Relaxed surfaces of AuInTe2 (I-42d)

Miller indices refer to the conventional cell with roughly a = 6.4 Å, c = 12.9 Å. A slab's termination, or an adsorbate's site, needn't be the most stable one. Unless it was free, the lattice is the bulk crystal's, which may come from another functional.

A (101) slab (4 Au, 4 In and 8 Te atoms), relaxed in RPBE with the first 6 atoms held:
16
Lattice="6.5916 0 0 -3.2958 7.3741 0 0 0 25.4767" pbc="T T F"
Te 4.854 3.689 10.855
In 0 1.477 11.592
Te 1.648 6.6 12.41
Au 3.296 4.428 13.067
Te 1.738 2.216 13.804
Au 3.296 0.004 14.541
Te 1.256 5.179 7.544
Au 3.145 6.855 8.255
Au 2.981 3.768 8.97
Te 1.748 0.92 9.345
In 0.029 5.929 10.044
Te -1.561 5.129 15.12
In -0.021 2.774 16.051
In 2.785 5.624 16.76
Te 4.735 0.715 16.868
Te 1.615 3.578 18.213

A (101) slab (4 Au, 4 In and 8 Te atoms), relaxed in RPBE with the first 8 atoms held:
16
Lattice="6.5916 0 0 -3.2958 7.3741 0 0 0 25.4767" pbc="T T F"
Te 1.615 3.578 6.014
Te 4.735 0.715 7.358
In 2.785 5.624 7.467
In -0.021 2.774 8.176
Te -1.561 5.129 9.106
Au 3.296 0.004 9.686
Te 1.738 2.216 10.423
Au 3.296 4.428 11.16
Te 1.629 6.561 11.854
In 0.073 1.36 12.661
Te -1.618 3.687 13.305
In 0.088 5.886 14.252
Te 1.82 0.89 14.916
Au 3.13 3.792 15.207
Au 3.224 6.817 16.005
Te 1.368 5.094 16.701

A (101) slab with CO2H added as an adsorbate (4 Au, 1 C, 1 H, 4 In, 2 O and 8 Te atoms), relaxed in RPBE with the first 8 atoms held:
20
Lattice="6.5916 0 0 -3.2958 7.3741 0 0 0 25.4767" pbc="T T F"
Te 1.256 5.179 6.294
Au 3.145 6.855 7.005
Au 2.981 3.768 7.72
Te 1.748 0.92 8.095
In 0.029 5.929 8.794
Te 4.854 3.689 9.605
In 0 1.477 10.342
Te 1.648 6.6 11.16
Au 3.327 4.434 11.888
Te 1.708 2.258 12.539
Au 3.387 0.099 13.321
Te -1.653 5.327 13.924
In -0.016 3.051 14.808
Te 4.777 0.901 15.523
In 3.158 6.001 16.224
Te 1.77 3.627 16.89
O -1.018 6.42 18.109
C -2.366 6.653 18.132
H -0.654 6.711 18.977
O -2.946 7.14 19.08

A (101) slab with CO2H added as an adsorbate (4 Au, 1 C, 1 H, 4 In, 2 O and 8 Te atoms), relaxed in RPBE with the first 8 atoms held:
20
Lattice="6.5916 0 0 -3.2958 7.3741 0 0 0 25.4767" pbc="T T F"
Te 1.615 3.578 6.014
Te 4.735 0.715 7.358
In 2.785 5.624 7.467
In -0.021 2.774 8.176
Te -1.561 5.129 9.106
Au 3.296 0.004 9.686
Te 1.738 2.216 10.423
Au 3.296 4.428 11.16
Te 1.63 6.557 11.861
In 0.096 1.323 12.67
Te -1.598 3.693 13.282
In 0.095 5.873 14.25
Te 1.754 0.788 14.964
Au 3.186 3.983 15.179
Au 3.288 6.749 16.562
Te 1.29 4.946 16.714
C 0.366 0.493 18.348
H 5.078 0.849 18.448
O 1.475 0.581 18.811
O 5.887 1.093 18.936

A (101) slab with CO2H added as an adsorbate (4 Au, 1 C, 1 H, 4 In, 2 O and 8 Te atoms), relaxed in RPBE with the first 8 atoms held:
20
Lattice="6.5916 0 0 -3.2958 7.3741 0 0 0 25.4767" pbc="T T F"
Te 1.256 5.179 6.294
Au 3.145 6.855 7.005
Au 2.981 3.768 7.72
Te 1.748 0.92 8.095
In 0.029 5.929 8.794
Te 4.854 3.689 9.605
In 0 1.477 10.342
Te 1.648 6.6 11.16
Au 3.372 4.447 11.901
Te 1.719 2.276 12.524
Au 3.409 0.113 13.328
Te -1.662 5.371 13.93
In 0.008 3.125 14.778
Te 4.781 0.986 15.524
In 3.056 6.068 16.285
Te 1.85 3.582 16.858
O -1.608 6.436 17.424
C -2.216 6.745 18.515
O 3.119 6.759 18.617
H -1.587 7.007 19.388

A (101) slab (4 Au, 4 In and 8 Te atoms), relaxed in RPBE with the first 8 atoms held:
16
Lattice="6.5916 0 0 -3.2958 7.3741 0 0 0 25.4767" pbc="T T F"
Te 1.256 5.179 6.294
Au 3.145 6.855 7.005
Au 2.981 3.768 7.72
Te 1.748 0.92 8.095
In 0.029 5.929 8.794
Te 4.854 3.689 9.605
In 0 1.477 10.342
Te 1.648 6.6 11.16
Au 3.26 4.392 11.914
Te 1.697 2.192 12.575
Au 3.585 0.16 13.382
Te -1.529 5.266 13.834
In -0.038 2.912 14.793
In 2.807 5.727 15.463
Te 4.78 0.84 15.738
Te 1.635 3.695 16.936
